Relaxed structures: Pm-3m Ni3Ge(100) on Pm-3m VRh3(100)

5 cells of Ni3Ge(100) on 4 of VRh3(100), with [02-1] along [010]; the film is strained by −4.3% and −4.3% in the plane and +4.2% along its normal. The learned potential PET-MAD placed the film on the substrate, for up to three pairs of terminations. DFT then relaxed up to 6 Å on each side of the interface, with the rest of the substrate held and the rest of the film rigid, and the same atoms of each slab alone.

The interface (20 Ge, 60 Ni, 48 Rh and 16 V atoms), relaxed in r2SCAN+rVV10:
144
Lattice="7.5386 0 0 0 7.5386 0 0 0 40.96" pbc="T T F"
Rh 1.887 0 6.574
Rh 5.656 0 6.574
Rh 0.001 1.886 6.574
Rh 3.77 1.886 6.574
Rh 1.887 3.769 6.574
Rh 5.656 3.769 6.574
Rh 0.001 5.655 6.574
Rh 3.77 5.655 6.574
V 0.004 0.002 8.262
V 3.773 0.002 8.262
Rh 1.881 1.884 8.35
Rh 5.651 1.884 8.35
V 0.004 3.771 8.262
V 3.773 3.771 8.262
Rh 1.881 5.654 8.35
Rh 5.651 5.654 8.35
Rh 1.882 0 10.232
Rh 5.652 0 10.232
Rh -0.001 1.884 10.232
Rh 3.769 1.884 10.232
Rh 1.882 3.769 10.232
Rh 5.652 3.769 10.232
Rh -0.001 5.654 10.232
Rh 3.769 5.654 10.232
V 0 0 12.072
V 3.769 0 12.072
Rh 1.885 1.885 12.072
Rh 5.654 1.885 12.072
V 0 3.769 12.072
V 3.769 3.769 12.072
Rh 1.885 5.654 12.072
Rh 5.654 5.654 12.072
Rh 1.885 0 13.957
Rh 5.654 0 13.957
Rh 0 1.885 13.957
Rh 3.769 1.885 13.957
Rh 1.885 3.769 13.957
Rh 5.654 3.769 13.957
Rh 0 5.654 13.957
Rh 3.769 5.654 13.957
V 3.82 0.013 15.82
V 0.043 3.789 15.829
V 3.72 3.757 15.813
Rh 5.68 5.611 15.838
Rh 1.858 5.697 15.838
V 7.496 7.52 15.82
Rh 1.912 1.843 15.855
Rh 5.627 1.927 15.855
Rh 1.888 3.778 17.588
Rh 5.65 7.532 17.587
Rh 1.893 0.006 17.726
Rh 0.001 1.883 17.713
Rh 5.648 3.764 17.725
Rh 3.769 5.653 17.681
Rh 0 5.657 17.824
Rh 3.771 1.887 17.879
V 0.359 0.12 19.62
V 7.213 3.666 19.597
V 4.05 3.854 19.612
Rh 1.977 5.39 19.618
Rh 5.563 5.922 19.617
V 3.515 7.46 19.594
Rh 5.792 1.444 19.718
Rh 1.753 2.327 19.718
Ni 0.002 1.878 21.512
Ni 3.771 5.646 21.458
Ni 0.82 4.137 21.564
Ni 6.726 7.153 21.561
Ni 4.522 0.388 21.658
Ni 2.289 1.067 21.67
Ni 5.253 2.68 21.682
Ni 3.024 3.364 21.661
Ni 6.082 4.83 21.656
Ni 1.461 6.454 21.669
Ge 2.279 4.895 23.448
Ge 5.263 6.395 23.445
Ge 0.749 0.381 23.464
Ni 6.072 1.119 23.495
Ge 3.771 1.876 23.456
Ni 1.472 2.63 23.494
Ge 6.794 3.372 23.464
Ni 4.518 4.165 23.497
Ni -0.001 5.645 23.463
Ni 3.026 7.129 23.496
Ni 4.528 0.372 25.305
Ni 2.267 1.122 25.309
Ni 0.002 1.876 25.333
Ni 5.276 2.63 25.308
Ni 3.015 3.38 25.305
Ni 0.76 4.146 25.311
Ni 6.037 4.889 25.303
Ni 3.771 5.646 25.32
Ni 1.505 6.402 25.302
Ni 6.783 7.145 25.311
Ge 0.756 0.369 27.151
Ni 6.033 1.123 27.151
Ge 3.771 1.876 27.151
Ni 1.51 2.63 27.151
Ge 6.787 3.384 27.151
Ni 4.525 4.138 27.151
Ge 2.264 4.892 27.151
Ni 0.002 5.646 27.151
Ge 5.279 6.4 27.151
Ni 3.017 7.153 27.151
Ni 4.525 0.369 28.986
Ni 2.264 1.123 28.986
Ni 0.002 1.876 28.986
Ni 5.279 2.63 28.986
Ni 3.017 3.384 28.986
Ni 0.756 4.138 28.986
Ni 6.033 4.892 28.986
Ni 3.771 5.646 28.986
Ni 1.51 6.4 28.986
Ni 6.787 7.153 28.986
Ge 0.755 0.368 30.803
Ni 6.031 1.122 30.812
Ge 3.771 1.876 30.803
Ni 1.508 2.63 30.812
Ge 6.786 3.384 30.803
Ni 4.524 4.138 30.812
Ge 2.263 4.891 30.803
Ni 0.001 5.646 30.812
Ge 5.278 6.399 30.803
Ni 3.016 7.153 30.812
Ni 4.525 0.369 32.645
Ni 2.264 1.124 32.643
Ni 0.002 1.877 32.645
Ni 5.28 2.632 32.643
Ni 3.018 3.385 32.645
Ni 0.757 4.14 32.643
Ni 6.033 4.893 32.645
Ni 3.772 5.647 32.643
Ni 1.51 6.4 32.645
Ni 6.788 7.155 32.643
Ge 0.759 0.369 34.45
Ni 6.035 1.123 34.454
Ge 3.774 1.877 34.45
Ni 1.512 2.631 34.454
Ge 6.789 3.385 34.45
Ni 4.527 4.139 34.454
Ge 2.266 4.892 34.45
Ni 0.004 5.646 34.454
Ge 5.282 6.4 34.45
Ni 3.019 7.154 34.454

The strained slab of Pm-3m Ni3Ge(100) alone (20 Ge and 60 Ni atoms), relaxed in r2SCAN+rVV10:
80
Lattice="7.5386 0 0 0 7.5386 0 0 0 25.92" pbc="T T F"
Ni 4.525 0.37 6.546
Ni 2.263 1.123 6.546
Ni 0.002 1.877 6.546
Ni 5.279 2.631 6.546
Ni 3.017 3.385 6.546
Ni 0.755 4.139 6.546
Ni 6.032 4.893 6.546
Ni 3.771 5.647 6.546
Ni 1.509 6.4 6.546
Ni 6.786 7.154 6.546
Ge 0.755 0.37 8.318
Ni 6.032 1.123 8.348
Ge 3.771 1.877 8.318
Ni 1.509 2.631 8.348
Ge 6.786 3.385 8.318
Ni 4.525 4.139 8.348
Ge 2.263 4.893 8.318
Ni 0.001 5.647 8.348
Ge 5.278 6.401 8.318
Ni 3.017 7.154 8.348
Ni 4.525 0.37 10.18
Ni 2.263 1.123 10.18
Ni 0.001 1.877 10.18
Ni 5.278 2.631 10.18
Ni 3.017 3.385 10.18
Ni 0.755 4.139 10.18
Ni 6.032 4.893 10.18
Ni 3.771 5.647 10.18
Ni 1.509 6.4 10.18
Ni 6.786 7.154 10.18
Ge 0.755 0.369 12.021
Ni 6.032 1.123 12.021
Ge 3.771 1.877 12.021
Ni 1.509 2.631 12.021
Ge 6.786 3.385 12.021
Ni 4.525 4.139 12.021
Ge 2.263 4.893 12.021
Ni 0.001 5.646 12.021
Ge 5.278 6.4 12.021
Ni 3.017 7.154 12.021
Ni 4.525 0.369 13.856
Ni 2.263 1.123 13.856
Ni 0.001 1.877 13.856
Ni 5.278 2.631 13.856
Ni 3.017 3.385 13.856
Ni 0.755 4.139 13.856
Ni 6.032 4.893 13.856
Ni 3.771 5.646 13.856
Ni 1.509 6.4 13.856
Ni 6.786 7.154 13.856
Ge 0.755 0.369 15.672
Ni 6.031 1.123 15.682
Ge 3.77 1.877 15.672
Ni 1.508 2.631 15.682
Ge 6.785 3.384 15.672
Ni 4.523 4.139 15.682
Ge 2.262 4.892 15.672
Ni 0 5.646 15.682
Ge 5.278 6.4 15.672
Ni 3.015 7.154 15.682
Ni 4.525 0.37 17.515
Ni 2.264 1.125 17.513
Ni 0.002 1.878 17.515
Ni 5.279 2.633 17.513
Ni 3.017 3.386 17.515
Ni 0.756 4.141 17.513
Ni 6.032 4.894 17.515
Ni 3.772 5.648 17.513
Ni 1.509 6.401 17.515
Ni 6.787 7.156 17.513
Ge 0.758 0.37 19.32
Ni 6.034 1.124 19.324
Ge 3.773 1.878 19.32
Ni 1.511 2.632 19.324
Ge 6.789 3.385 19.32
Ni 4.527 4.139 19.324
Ge 2.266 4.893 19.32
Ni 0.003 5.647 19.324
Ge 5.281 6.401 19.32
Ni 3.019 7.155 19.324

The interface (20 Ge, 60 Ni, 48 Rh and 16 V atoms), relaxed in r2SCAN+rVV10:
144
Lattice="7.5386 0 0 0 7.5386 0 0 0 43.2" pbc="T T F"
Rh 1.877 1.884 7.614
Rh 5.646 1.884 7.614
Rh 1.877 5.654 7.614
Rh 5.646 5.654 7.614
V 0.008 3.767 7.819
V 3.777 3.767 7.819
V 0.008 7.536 7.819
V 3.777 7.536 7.819
Rh 3.768 1.882 9.506
Rh 7.537 1.882 9.506
Rh 1.883 3.768 9.506
Rh 5.652 3.768 9.506
Rh 3.768 5.651 9.506
Rh 7.537 5.651 9.506
Rh 1.883 7.537 9.506
Rh 5.652 7.537 9.506
Rh 1.883 1.884 11.406
Rh 5.652 1.884 11.406
Rh 1.883 5.653 11.406
Rh 5.652 5.653 11.406
V 0.001 0 11.48
V 3.77 0 11.48
V 0.001 3.769 11.48
V 3.77 3.769 11.48
Rh 1.885 0 13.286
Rh 5.654 0 13.286
Rh 0 1.885 13.286
Rh 3.769 1.885 13.286
Rh 1.885 3.769 13.286
Rh 5.654 3.769 13.286
Rh 0 5.654 13.286
Rh 3.769 5.654 13.286
V 0 0 15.17
V 3.769 0 15.17
Rh 1.885 1.885 15.17
Rh 5.654 1.885 15.17
V 0 3.769 15.17
V 3.769 3.769 15.17
Rh 1.885 5.654 15.17
Rh 5.654 5.654 15.17
Rh 5.645 -0.001 17.02
Rh 3.771 1.89 17.018
Rh 7.537 1.879 17.017
Rh 1.879 3.77 17.017
Rh 5.663 3.769 17.02
Rh 3.77 5.645 17.019
Rh 0 5.663 17.02
Rh 1.89 7.537 17.017
Rh 1.884 1.884 18.906
Rh 5.655 1.884 18.907
Rh 1.886 5.654 18.907
Rh 5.653 5.653 18.919
V 3.776 3.781 18.995
V 7.527 3.776 18.995
V 3.783 7.53 18.995
V 7.53 7.525 18.995
Rh 5.759 0.014 20.748
Rh 3.77 1.805 20.706
Rh 7.538 1.965 20.709
Rh 1.964 3.77 20.708
Rh 5.549 3.754 20.746
Rh 0.015 5.55 20.745
Rh 3.754 5.759 20.749
Rh 1.804 7.537 20.707
Ni 5.652 1.875 22.614
Ni 1.883 5.643 22.614
Ni 2.69 0.383 22.882
Ni 0.394 1.066 22.879
Ni 3.371 2.676 22.884
Ni 1.079 3.36 22.881
Ni 6.433 4.168 22.919
Ni 4.178 4.861 22.918
Ni 7.126 6.421 22.921
Ni 4.874 7.115 22.919
Ni 6.398 0.409 24.698
Ge 4.158 1.12 24.659
Ni 1.883 1.871 24.696
Ge 7.149 2.623 24.658
Ni 4.909 3.335 24.698
Ge 2.635 4.145 24.658
Ni 0.421 4.896 24.698
Ge 5.652 5.641 24.7
Ni 3.347 6.385 24.698
Ge 1.132 7.136 24.658
Ni 2.641 0.369 26.518
Ni 0.381 1.114 26.518
Ni 5.653 1.872 26.537
Ni 3.386 2.628 26.517
Ni 1.127 3.374 26.518
Ni 6.409 4.134 26.514
Ni 4.147 4.885 26.514
Ni 1.884 5.641 26.537
Ni 7.159 6.396 26.514
Ni 4.898 7.147 26.514
Ni 6.407 0.364 28.361
Ge 4.145 1.117 28.361
Ni 1.884 1.871 28.361
Ge 7.161 2.625 28.361
Ni 4.899 3.379 28.361
Ge 2.638 4.133 28.361
Ni 0.376 4.887 28.361
Ge 5.653 5.641 28.361
Ni 3.392 6.395 28.361
Ge 1.13 7.148 28.361
Ni 2.638 0.364 30.196
Ni 0.376 1.117 30.196
Ni 5.653 1.871 30.196
Ni 3.392 2.625 30.196
Ni 1.13 3.379 30.196
Ni 6.407 4.133 30.196
Ni 4.145 4.887 30.196
Ni 1.884 5.641 30.196
Ni 7.161 6.395 30.196
Ni 4.899 7.148 30.196
Ni 6.405 0.364 32.023
Ge 4.145 1.117 32.013
Ni 1.882 1.871 32.023
Ge 7.16 2.625 32.013
Ni 4.898 3.379 32.023
Ge 2.637 4.132 32.013
Ni 0.375 4.887 32.023
Ge 5.652 5.64 32.013
Ni 3.39 6.394 32.023
Ge 1.129 7.148 32.013
Ni 2.639 0.366 33.853
Ni 0.376 1.118 33.855
Ni 5.654 1.873 33.853
Ni 3.392 2.626 33.855
Ni 1.131 3.381 33.853
Ni 6.407 4.134 33.855
Ni 4.146 4.889 33.853
Ni 1.884 5.642 33.855
Ni 7.162 6.396 33.853
Ni 4.899 7.149 33.855
Ni 6.409 0.364 35.664
Ge 4.148 1.118 35.66
Ni 1.886 1.872 35.664
Ge 7.163 2.626 35.66
Ni 4.901 3.38 35.664
Ge 2.64 4.133 35.66
Ni 0.378 4.887 35.664
Ge 5.656 5.641 35.66
Ni 3.394 6.395 35.664
Ge 1.133 7.149 35.66

The interface (20 Ge, 60 Ni, 48 Rh and 16 V atoms), relaxed in r2SCAN+rVV10:
144
Lattice="7.5386 0 0 0 7.5386 0 0 0 40.96" pbc="T T F"
Rh 1.887 0 6.536
Rh 5.656 0 6.536
Rh 0.001 1.886 6.536
Rh 3.77 1.886 6.536
Rh 1.887 3.769 6.536
Rh 5.656 3.769 6.536
Rh 0.001 5.655 6.536
Rh 3.77 5.655 6.536
V 0.004 0.002 8.224
V 3.773 0.002 8.224
V 0.004 3.771 8.224
V 3.773 3.771 8.224
Rh 1.881 1.884 8.312
Rh 5.651 1.884 8.312
Rh 1.881 5.654 8.312
Rh 5.651 5.654 8.312
Rh 1.882 0 10.194
Rh 5.652 0 10.194
Rh -0.001 1.884 10.194
Rh 3.769 1.884 10.194
Rh 1.882 3.769 10.194
Rh 5.652 3.769 10.194
Rh -0.001 5.654 10.194
Rh 3.769 5.654 10.194
V 0 0 12.034
V 3.769 0 12.034
Rh 1.885 1.885 12.034
Rh 5.654 1.885 12.034
V 0 3.769 12.034
V 3.769 3.769 12.034
Rh 1.885 5.654 12.034
Rh 5.654 5.654 12.034
Rh 1.885 0 13.919
Rh 5.654 0 13.919
Rh 0 1.885 13.919
Rh 3.769 1.885 13.919
Rh 1.885 3.769 13.919
Rh 5.654 3.769 13.919
Rh 0 5.654 13.919
Rh 3.769 5.654 13.919
V 3.768 0.071 15.749
V 3.773 3.703 15.742
V 7.537 3.836 15.743
V 0.004 7.468 15.748
Rh 1.852 1.876 15.827
Rh 5.69 1.896 15.803
Rh 5.617 5.642 15.804
Rh 1.918 5.662 15.826
Rh 3.775 1.88 17.553
Rh 7.535 5.658 17.554
Rh 0.003 1.874 17.651
Rh 3.765 5.665 17.651
Rh 5.654 7.538 17.706
Rh 1.885 3.768 17.794
Rh 5.654 3.771 17.803
Rh 1.885 0.001 17.864
V 7.523 0.303 19.489
V 7.533 3.466 19.48
V 3.778 4.078 19.483
V 3.79 7.239 19.486
Rh 5.367 1.84 19.641
Rh 5.951 5.699 19.644
Rh 2.396 1.954 19.769
Rh 1.384 5.586 19.766
Ni 5.659 0 21.564
Ge 1.889 3.769 21.593
Ni 0.974 1.517 21.734
Ni 4.084 2.997 21.669
Ni 7.234 4.54 21.669
Ni 2.806 6.02 21.733
Ge 3.332 0.762 21.781
Ge 6.372 2.301 21.767
Ge 4.946 5.237 21.769
Ge 0.448 6.775 21.78
Ni 4.89 1.49 23.515
Ni 2.612 2.261 23.542
Ni 5.66 3.768 23.511
Ni 1.169 5.277 23.542
Ni 6.43 6.048 23.515
Ni 7.145 0.767 23.564
Ni 0.38 3.045 23.558
Ni 3.4 4.492 23.558
Ni 4.174 6.771 23.563
Ni 1.89 7.538 23.558
Ge 3.399 0.755 25.401
Ni 1.134 1.509 25.389
Ge 6.417 2.262 25.398
Ni 4.165 3.003 25.376
Ge 1.89 3.769 25.401
Ni 7.154 4.534 25.376
Ge 4.903 5.275 25.398
Ni 2.647 6.029 25.389
Ge 0.382 6.782 25.401
Ni 5.66 7.538 25.387
Ni 7.168 0.753 27.229
Ni 4.906 1.507 27.229
Ni 2.644 2.261 27.229
Ni 0.383 3.015 27.229
Ni 5.66 3.769 27.229
Ni 3.398 4.522 27.229
Ni 1.137 5.276 27.229
Ni 6.414 6.03 27.229
Ni 4.152 6.784 27.229
Ni 1.891 7.538 27.229
Ge 3.398 0.753 29.064
Ni 1.137 1.507 29.064
Ge 6.414 2.261 29.064
Ni 4.152 3.015 29.064
Ge 1.891 3.769 29.064
Ni 7.168 4.522 29.064
Ge 4.906 5.276 29.064
Ni 2.644 6.03 29.064
Ge 0.383 6.784 29.064
Ni 5.66 7.538 29.064
Ni 1.889 0 30.888
Ni 7.166 0.755 30.89
Ni 4.904 1.508 30.888
Ni 2.643 2.262 30.89
Ni 0.381 3.016 30.888
Ni 5.659 3.77 30.89
Ni 3.397 4.524 30.888
Ni 1.135 5.278 30.89
Ni 6.412 6.031 30.888
Ni 4.151 6.786 30.89
Ni 5.66 0.001 32.716
Ge 3.399 0.754 32.719
Ni 1.137 1.509 32.716
Ge 6.414 2.262 32.719
Ni 4.152 3.016 32.716
Ge 1.891 3.77 32.719
Ni 7.168 4.524 32.716
Ge 4.906 5.277 32.719
Ni 2.645 6.032 32.716
Ge 0.383 6.785 32.719
Ni 1.891 0 34.488
Ni 7.169 0.754 34.487
Ni 4.906 1.507 34.488
Ni 2.646 2.261 34.487
Ni 0.383 3.015 34.488
Ni 5.662 3.769 34.487
Ni 3.399 4.523 34.488
Ni 1.138 5.277 34.487
Ni 6.414 6.031 34.488
Ni 4.154 6.785 34.487

The strained slab of Pm-3m Ni3Ge(100) alone (20 Ge and 60 Ni atoms), relaxed in r2SCAN+rVV10:
80
Lattice="7.5386 0 0 0 7.5386 0 0 0 25.92" pbc="T T F"
Ge 3.401 0.752 6.549
Ni 1.139 1.506 6.542
Ge 6.416 2.26 6.549
Ni 4.154 3.014 6.542
Ge 1.893 3.768 6.549
Ni 7.17 4.521 6.542
Ge 4.908 5.275 6.549
Ni 2.647 6.029 6.542
Ge 0.385 6.783 6.549
Ni 5.662 7.537 6.542
Ni 7.17 0.752 8.372
Ni 4.908 1.506 8.372
Ni 2.647 2.26 8.372
Ni 0.385 3.014 8.372
Ni 5.662 3.768 8.372
Ni 3.4 4.521 8.372
Ni 1.139 5.275 8.372
Ni 6.416 6.029 8.372
Ni 4.154 6.783 8.372
Ni 1.893 7.537 8.372
Ge 3.4 0.752 10.228
Ni 1.139 1.506 10.218
Ge 6.416 2.26 10.228
Ni 4.154 3.014 10.218
Ge 1.893 3.768 10.228
Ni 7.17 4.521 10.218
Ge 4.908 5.275 10.228
Ni 2.647 6.029 10.218
Ge 0.385 6.783 10.228
Ni 5.662 7.537 10.218
Ni 7.17 0.752 12.064
Ni 4.908 1.506 12.064
Ni 2.646 2.26 12.064
Ni 0.385 3.014 12.064
Ni 5.662 3.768 12.064
Ni 3.4 4.521 12.064
Ni 1.139 5.275 12.064
Ni 6.416 6.029 12.064
Ni 4.154 6.783 12.064
Ni 1.893 7.537 12.064
Ge 3.4 0.752 13.899
Ni 1.139 1.506 13.899
Ge 6.416 2.26 13.899
Ni 4.154 3.014 13.899
Ge 1.893 3.768 13.899
Ni 7.17 4.521 13.899
Ge 4.908 5.275 13.899
Ni 2.646 6.029 13.899
Ge 0.385 6.783 13.899
Ni 5.662 7.537 13.899
Ni 1.891 -0.001 15.723
Ni 7.168 0.754 15.725
Ni 4.906 1.507 15.723
Ni 2.645 2.261 15.725
Ni 0.383 3.015 15.723
Ni 5.661 3.769 15.725
Ni 3.399 4.523 15.723
Ni 1.137 5.277 15.725
Ni 6.414 6.03 15.723
Ni 4.153 6.785 15.725
Ni 5.662 0 17.552
Ge 3.401 0.753 17.555
Ni 1.139 1.508 17.552
Ge 6.416 2.261 17.555
Ni 4.154 3.015 17.552
Ge 1.893 3.769 17.555
Ni 7.17 4.523 17.552
Ge 4.908 5.276 17.555
Ni 2.647 6.031 17.552
Ge 0.385 6.784 17.555
Ni 7.171 0.753 19.323
Ni 4.908 1.506 19.323
Ni 2.648 2.26 19.323
Ni 0.385 3.014 19.323
Ni 5.663 3.768 19.323
Ni 3.401 4.522 19.323
Ni 1.14 5.276 19.323
Ni 6.416 6.03 19.323
Ni 4.156 6.784 19.323
Ni 1.893 7.537 19.323
